Relaxed structures: Ta3Sb on amorphous ZrO2

The learned potential PET-MAD made the oxide and the electrode by melting and quenching. DFT then relaxed the atoms toward forces of 0.1 eV/Å.

A periodic stack of oxide and electrode (O84Sb15Ta43Zr42), relaxed in r2SCAN:
184
Lattice="10.5 0 0 0 10.5 0 0 0 26.8388" pbc="T T T"
O 10.318 7.872 0.013
Zr 6.376 7.933 0.266
Zr 7.732 1.274 0.394
Zr 3.88 10.036 0.394
Zr 3.592 2.861 0.533
O 0.199 4.701 0.78
O 7.306 3.281 0.982
O 6.839 9.949 1.005
O 1.692 2.19 1.05
O 9.609 2.14 1.238
O 5.708 6.09 1.172
Zr 9.767 6.319 1.262
O 4.556 8.341 1.312
O 2.059 9.889 1.4
O 7.958 7.7 1.627
O 4.515 1.154 1.653
O 1.912 7.058 1.668
O 3.83 4.356 1.933
O 10.227 9.988 1.938
Zr 3.73 6.637 2.181
O 7.679 1.105 2.576
Zr 0.7 1.388 2.591
O 8.587 5.138 2.601
Zr 8.269 9.442 2.561
Zr 8.163 3.121 2.89
Zr 1.312 8.563 2.999
O 10.051 7.322 3.172
Zr 5.668 0.766 3.425
O 5.96 2.858 3.59
O 3.322 8.147 3.586
O 2.37 2.326 3.652
O 10.007 2.587 3.774
O 6.576 9.46 3.764
Zr 3.77 3.883 3.926
O 2.727 5.595 3.961
O 1.312 10.421 4.06
Zr 8.785 6.082 4.375
O 9.097 9.816 4.443
O 4.088 0.17 4.593
O 8.107 3.948 4.914
O 5.267 5.025 4.875
O 1.282 8.008 5.21
O 7.371 7.058 5.324
O 6.724 1.091 5.402
Zr 2.57 1.393 5.469
O 10.292 5.471 5.485
Zr 3.578 8.839 5.5
O 4.221 2.662 5.604
Zr 6.247 3.114 5.72
Zr 1.806 5.92 5.747
Zr 7.38 9.533 5.739
Zr 10.249 3.285 5.773
O 1.762 3.852 5.857
Zr 0.195 9.739 5.913
O 0.496 1.373 6.083
O 3.598 6.825 6.247
O 5.501 8.596 6.191
Zr 5.65 6.411 6.325
O 2.392 10.101 6.516
O 9.056 8.948 6.7
O 6.209 4.588 7.21
O 9.32 3.419 7.495
Sb 7.681 0.191 8.566
Sb 4.948 1.698 8.789
Sb 1.308 5.893 9.011
Sb 0.602 8.996 9.045
Ta 6.293 4.147 9.222
Ta 8.964 4.082 9.278
Sb 7.993 6.814 9.252
Sb 4.907 6.983 9.27
Sb 1.639 3.071 9.892
Ta 2.665 0.234 10.104
Ta 10.026 1.119 10.135
Ta 5.359 9.764 10.238
Ta 7.34 1.924 10.744
Ta 2.682 7.649 10.839
Ta 8.287 9.303 10.939
Ta 10.103 6.71 11.239
Ta 4.926 5.068 11.479
Ta 4.481 1.962 11.684
Ta 7.779 5.088 11.704
Ta 0.49 9.558 11.803
Ta 6.059 7.7 11.98
Ta 9.902 3.432 12.055
Ta 1.86 4.908 12.312
Ta 1.763 1.61 12.358
Ta 3.47 9.568 12.678
Ta 6.361 10.467 12.735
Ta 9.21 0.947 13.064
Ta 6.679 2.833 13.283
Ta 3.817 6.71 13.435
Ta 1.166 7.599 13.414
Ta 8.584 8.658 13.844
Ta 3.884 3.844 13.911
Ta 9.629 5.68 13.896
Ta 6.422 5.662 14.021
Ta 4.262 1.101 14.408
Ta 1.101 10.296 14.421
Ta 1.003 2.813 14.585
Ta 5.669 8.612 14.82
Ta 8.775 3.262 15.073
Ta 7.167 0.779 15.225
Ta 1.74 5.534 15.24
Ta 2.937 8.372 15.63
Ta 5.974 3.453 15.933
Ta 10.368 7.966 15.874
Ta 9.728 0.452 16.125
Ta 4.417 5.915 16.102
Ta 7.473 6.663 16.197
Sb 3.122 3.262 16.62
Ta 7.701 9.176 16.921
Sb 5.005 0.225 17.017
Sb 9.838 5.383 17.038
Ta 0.388 2.822 17.293
Sb 1.637 10.21 17.418
Sb 8.044 2.253 17.671
Ta 1.654 6.953 17.732
Sb 5.258 7.918 17.823
Sb 6.416 4.957 18.286
Sb 9.928 8.77 18.525
O 0.551 2.941 19.44
O 1.978 6.09 19.575
O 7.157 8.036 20.301
Zr 0.535 4.759 20.409
O 9.578 5.979 20.441
O 3.396 8.684 20.463
O 8.447 1.227 20.626
O 0.521 10.27 20.654
O 5.276 2.857 20.942
Zr 10.414 1.608 20.959
Zr 7.156 2.959 21.027
Zr 7.576 9.81 21.05
O 5.742 10.457 21.035
O 2.752 1.413 21.067
Zr 3.095 6.847 21.127
Zr 8.027 6.688 21.483
O 4.665 5.849 21.647
Zr 3.854 10.232 21.596
O 9.81 3.495 21.802
Zr 3.499 3.047 21.884
O 2.073 4.755 21.867
O 7.308 4.747 21.973
O 9.057 8.469 21.95
Zr 0.329 9.279 22.327
O 1.613 7.638 22.355
O 10.131 0.799 22.873
O 7.393 2.335 23.016
O 6.644 7.272 22.984
O 4.315 8.709 23.144
O 2.171 10.014 23.153
O 7.438 10.111 23.158
O 4.354 1.293 23.252
O 2.022 2.723 23.421
O 9.031 6.04 23.45
O 4.399 3.868 23.588
Zr 8.794 3.989 23.636
Zr 5.484 5.673 23.559
O 3.511 6.265 24.11
Zr 6.158 8.87 24.107
Zr 1.998 4.767 24.225
Zr 2.545 8.041 24.216
Zr 8.825 0.554 24.419
Zr 2.424 1.07 24.417
Zr 5.711 2.396 24.401
O 10.235 9.161 24.462
O 6.88 4.308 24.573
O 0.081 4.208 24.659
O 1.088 6.658 24.758
Zr 9.443 7.255 25.009
O 8.941 2.472 25.314
O 6.789 1 25.411
O 7.704 8.368 25.395
O 5.811 6.523 25.48
O 0.791 1.107 25.605
O 5.115 9.166 25.817
O 2.379 9.392 25.762
O 3.769 1.249 25.942
O 2.342 3.757 25.947
O 5.189 3.424 26.216
O 9.087 0.028 26.4
O 8.474 5.913 26.443
Zr 0.241 3.073 26.482
Zr 6.615 4.873 26.658
Zr 0.49 9.775 26.709

A periodic stack of oxide and electrode (O84Sb15Ta43Zr42), relaxed in r2SCAN:
184
Lattice="10.5 0 0 0 10.5 0 0 0 26.7274" pbc="T T T"
O 4.765 0.021 0.024
Zr 8.315 9.718 0.009
Zr 7.966 2.904 0.15
Zr 3.962 8.707 0.186
O 0.794 1.02 0.278
Zr 2.134 2.558 0.399
O 6.125 1.993 0.696
O 8.63 1.053 0.839
O 6.649 4.653 0.803
O 5.051 6.96 0.856
O 6.759 9.31 1.232
O 8.031 6.979 1.343
O 1.985 4.453 1.373
O 0.183 6.54 1.401
O 2.568 7.407 1.361
Zr 5.045 3.732 1.56
O 3.641 1.702 1.724
O 9.534 9.308 1.785
Zr 9.092 5.339 1.968
Zr 5.512 0.441 2.068
Zr 10.188 0.873 2.091
O 8.77 3.232 2.191
O 4.218 9.251 2.287
O 1.182 2.302 2.525
Zr 0.815 8.052 2.553
O 4.045 5.097 2.761
O 1.295 10.074 2.789
Zr 4.217 7.133 2.855
Zr 7.811 8.423 2.877
O 5.753 2.592 3.066
O 6.26 7.139 3.227
Zr 2.628 1.066 3.379
Zr 1.948 4.48 3.401
O 7.055 10.348 3.4
O 10.478 4.649 3.502
O 2.108 6.804 3.871
O 9.856 7.755 3.928
O 9.483 1.171 4.021
O 7.985 5.21 3.985
O 4.466 0.643 4.212
O 3.078 3.019 4.23
Zr 8.769 3.314 4.288
O 4.526 7.139 4.93
Zr 5.106 2.843 4.971
O 7.631 8.346 5.008
Zr 6.568 6.388 5.109
Zr 7.441 0.117 5.338
O 1.983 0.668 5.319
O 7.204 2.176 5.272
O 5.603 4.669 5.308
O 10.117 2.988 5.745
Zr 0.134 1.125 5.799
Zr 2.761 6.967 5.915
Zr 9.495 7.949 6.005
O 9.303 10.052 6.134
Zr 3.955 10.476 6.179
O 2.341 5.014 6.314
O 5.875 10.044 6.291
O 2.934 8.831 6.6
O 4.344 1.923 6.71
O 0.834 7.553 6.679
O 8.449 6.495 6.849
Sb 5.824 7.412 7.952
Sb 5.365 4.571 8.237
Ta 2.332 4.679 8.199
Sb 0.697 0.613 8.601
Ta 1.563 8.118 8.604
Ta 3.705 2.137 8.671
Sb 9.977 3.9 8.771
Ta 8.516 6.41 8.961
Sb 7.528 0.501 9.17
Sb 4.027 9.699 9.159
Ta 7.251 3.199 9.813
Ta 3.655 6.688 9.784
Ta 9.785 9.045 10.107
Ta 0.525 6.161 10.172
Ta 6.824 8.529 10.242
Ta 1.619 2.836 10.433
Ta 4.269 3.899 10.654
Ta 6.587 5.802 10.91
Ta 1.893 0.149 11.005
Ta 9.639 1.585 10.975
Ta 4.691 1.078 11.124
Ta 9.262 4.259 11.577
Ta 4.429 8.717 11.797
Ta 1.66 7.983 11.99
Ta 7.446 0.082 12.124
Ta 9.147 7.214 12.065
Sb 2.089 5.004 12.234
Ta 6.555 2.936 12.374
Ta 4.802 5.524 12.984
Ta 10.067 9.99 12.978
Ta 3.633 2.686 13.064
Ta 0.926 2.37 13.376
Ta 6.615 8.06 13.353
Ta 7.614 5.261 13.55
Ta 2.419 10.308 13.631
Ta 5.082 0.218 14.014
Ta 8.871 2.559 14.063
Ta 10.413 5.272 14.055
Ta 3.88 7.915 14.364
Ta 7.638 0.2 14.9
Ta 5.849 3.187 14.93
Ta 8.803 7.716 14.916
Ta 1.034 8.025 14.852
Ta 2.774 4.924 14.998
Ta 0.215 0.197 15.594
Ta 2.957 2.086 15.623
Ta 5.906 6.037 15.574
Ta 0.456 3.298 16.104
Ta 5.942 8.72 16.107
Sb 8.409 4.808 16.227
Ta 3.003 9.811 16.296
Sb 5.354 0.883 16.882
Sb 0.654 6.037 16.88
Sb 8.673 1.837 17.011
Sb 3.614 7.176 17.107
Sb 4.485 4.059 17.272
Sb 8.647 9.165 17.293
Sb 1.571 1.228 17.896
Zr 6.267 1.535 19.666
O 7.461 3.11 19.679
O 7.745 0.292 19.762
O 5.137 6.782 19.984
O 2.863 4.843 20.236
Zr 4.749 4.842 20.435
O 4.842 2.713 20.684
O 0.297 3.268 20.708
O 7.508 8.26 20.695
O 5.226 0.013 20.848
O 1.319 7.17 20.84
O 0.322 10.165 20.942
O 9.561 5.504 20.999
Zr 5.432 8.437 20.98
Zr 8.746 3.559 21.091
Zr 8.807 9.92 21.167
Zr 1.225 5.227 21.306
O 7.03 4.952 21.579
O 9.15 1.547 21.743
Zr 0.861 1.573 21.802
Zr 8.165 6.672 21.845
Zr 1.677 8.809 21.835
O 2.602 0.258 21.88
Zr 4.262 1.445 22.241
O 3.732 8.179 22.23
O 9.587 8.147 22.307
O 2.536 2.709 22.381
O 4.723 5.113 22.494
O 6.617 2.086 22.557
O 6.184 7.736 22.806
O 2.426 5.78 22.959
O 7.892 10.081 22.993
O 8.49 3.654 23.23
O 0.626 4.151 23.206
Zr 6.295 4.018 23.386
O 0.239 1.052 23.657
Zr 8.306 1.579 23.736
Zr 4.26 6.731 23.669
O 1.159 8.832 23.744
O 8.763 6.167 23.793
O 4.94 0.289 23.909
O 4.49 2.955 23.877
Zr 2.583 4.016 23.995
Zr 6.347 9.35 24.184
Zr 9.859 7.898 24.322
Zr 9.824 4.513 24.681
O 6.005 5.609 24.751
O 6.768 2.88 25.116
Zr 1.257 0.057 25.168
O 5.035 8.086 25.207
O 7.27 0.344 25.332
O 3.224 5.938 25.327
O 0.326 6.422 25.296
O 2.723 1.55 25.356
O 9.295 2.56 25.356
O 7.735 8.128 25.412
Zr 5.012 1.712 25.568
O 9.974 9.511 25.595
O 1.336 3.999 25.703
O 2.284 9.077 26.051
O 4.042 3.374 26.542
Zr 6.596 6.539 26.454
O 9.047 4.743 26.691
Zr 1.743 5.97 26.68

A periodic stack of oxide and electrode (O84Sb15Ta43Zr42), relaxed in r2SCAN:
184
Lattice="10.5 0 0 0 10.5 0 0 0 27.1879" pbc="T T T"
O 4.475 2.601 0.028
Zr 6.923 5.709 0.293
Zr 8.809 8.991 0.269
Zr 3.629 7.49 0.355
Zr 9.821 4.084 0.548
O 4.862 9.141 0.451
O 2.527 0.537 0.643
O 8.467 2.32 0.725
O 1.091 2.791 0.836
O 0.766 5.327 0.939
O 1.895 8.329 1.012
Zr 6.364 2.326 1.107
O 7.324 7.765 1.113
O 10.424 10.464 1.129
O 5.146 6.412 1.223
O 9.807 7.857 1.6
O 6.254 4.283 1.739
O 8.461 5.384 1.814
O 7.897 10.162 1.804
O 5.251 0.865 1.858
O 3.217 4.003 1.869
Zr 5.957 9.437 2.2
Zr 0.982 6.762 2.28
Zr 1.895 9.971 2.319
Zr 9.296 1.208 2.465
O 3.125 6.863 2.565
O 9.796 3.306 2.679
Zr 4.516 5.228 2.774
Zr 1.612 3.125 2.971
Zr 8.297 7.285 3.003
O 3.834 9.534 3.015
O 0.846 1.152 3.145
O 7.403 2.094 3.091
Zr 7.773 4.117 3.35
O 6.295 7.934 3.578
O 1.574 5.009 3.67
O 1.227 8.475 3.67
O 10.092 6.528 3.781
O 5.682 4.098 4.057
O 3.276 2.476 4.159
O 6.293 10.481 4.226
O 7.703 5.82 4.425
Zr 3.264 7.764 4.513
Zr 4.188 0.618 4.642
O 9.266 0.818 4.555
O 8.623 8.587 4.592
O 4.091 5.9 4.728
O 2.267 10.463 4.741
O 0.733 2.966 5.142
Zr 7.383 1.498 5.235
Zr 0.669 0.955 5.414
O 8.127 3.442 5.352
Zr 10.41 7.874 5.367
O 4.58 9.026 5.449
Zr 6.656 8.82 5.534
O 5.45 2.025 5.626
Zr 1.024 4.959 5.592
Zr 4.478 3.858 5.692
O 1.76 6.995 5.676
O 9.892 5.996 6.327
Zr 7.956 5.221 6.392
O 0.207 9.558 6.524
O 2.616 4.412 6.636
O 7.473 7.24 6.648
O 7.224 0.145 6.843
O 5.916 4.868 6.77
Sb 3.176 1.1 7.548
Sb 4.071 7.819 8.052
Ta 8.435 0.937 8.547
Ta 0.07 9.705 8.528
Ta 5.94 10.029 8.473
Ta 7.02 7.51 8.572
Ta 2.693 4.388 8.681
Ta 5.363 5.208 8.665
Sb 9.96 3.63 8.947
Ta 1.184 1.468 9.549
Ta 4.521 2.607 9.474
Ta 7.25 3.432 9.91
Ta 3.212 10.026 9.969
Ta 10.278 6.358 10.12
Ta 2.622 6.846 10.235
Ta 8.288 9.118 10.328
Ta 5.19 8.069 10.644
Ta 6.187 0.614 10.829
Ta 9.191 1.424 11.092
Ta 0.796 8.951 11.141
Ta 1.657 3.725 11.184
Ta 7.13 6.102 11.174
Ta 4.472 4.814 11.279
Ta 9.348 4.266 11.929
Sb 3.691 1.849 12.023
Ta 6.571 2.984 12.484
Ta 9.374 7.155 12.536
Ta 1.071 0.869 12.579
Ta 1.54 6.025 12.612
Ta 3.597 9.434 12.654
Ta 6.806 8.405 12.838
Sb 9.207 9.965 13.2
Ta 4.302 6.819 13.32
Ta 3.975 4.119 13.875
Ta 6.96 5.4 13.911
Ta 1.169 8.534 13.946
Ta 8.959 2.324 13.994
Ta 1.212 3.195 14.011
Sb 5.728 0.271 14.126
Sb 9.845 5.2 14.594
Ta 2.993 0.939 14.752
Ta 8.999 7.902 15.235
Ta 6.34 2.751 15.278
Ta 2.051 5.965 15.401
Ta 0.367 0.25 15.545
Ta 6.194 7.959 15.475
Ta 3.424 8.556 15.619
Ta 7.996 0.09 15.839
Ta 4.67 5.604 16.072
Sb 2.844 3.402 16.447
Sb 7.357 5.37 16.81
Sb 9.392 2.322 16.926
Sb 0.822 8.18 16.9
Ta 5.147 10.227 16.937
Sb 2.483 0.372 17.57
Sb 7.727 8.758 17.885
Sb 6.463 1.914 17.958
Sb 4.794 7.618 18.011
O 0.669 4.642 20.468
O 4.33 9.434 20.488
O 3.079 2.592 20.554
O 2.026 7.587 20.578
O 0.031 9.88 20.626
O 7.871 5.37 20.684
O 4.128 5.672 20.893
Zr 3.466 0.686 20.979
Zr 2.544 4.387 21.034
O 5.927 7.599 21.101
O 7.76 0.303 21.357
O 8.683 2.728 21.462
Zr 9.5 4.664 21.502
Zr 3.754 7.639 21.525
Zr 6.19 9.546 21.586
Zr 6.238 5.714 21.679
Zr 9.781 0.748 21.826
Zr 0.583 8.265 21.756
O 5.268 0.975 21.873
O 2.378 10.279 22.32
Zr 6.98 2.091 22.378
O 5.897 3.866 22.408
O 9.949 6.694 22.437
O 0.592 2.103 22.642
O 2.223 4.506 22.989
O 4.715 8.896 23.074
O 10.216 9.625 23.104
O 2.212 7.679 23.183
O 7.277 8.804 23.18
O 4.659 6.269 23.389
O 9.501 4.291 23.553
O 7.185 6.062 23.641
O 8.425 1.062 23.748
Zr 0.807 3.381 24.103
Zr 2.834 9.548 24.189
O 6.594 2.572 24.322
Zr 8.704 9.556 24.423
Zr 5.932 7.805 24.47
Zr 5.84 4.476 24.57
Zr 2.892 6.051 24.564
Zr 9.531 6.151 24.588
O 4.18 0.215 25.019
O 0.893 5.454 24.951
O 3.938 4.28 25.063
O 3.677 7.913 25.408
O 9.646 8.02 25.446
O 1.379 10.225 25.367
O 1.967 2.506 25.588
Zr 7.993 2.006 25.689
O 5.868 6.232 25.845
O 7.212 8.78 25.757
O 9.963 2.815 25.862
O 9.158 0.209 26.133
O 6.861 3.82 26.424
O 8.837 5.488 26.4
Zr 0.731 1.042 26.648
O 6.498 1.032 26.679
O 2.918 5.799 26.685
Zr 4.407 0.546 26.905
Zr 2.876 3.742 26.982
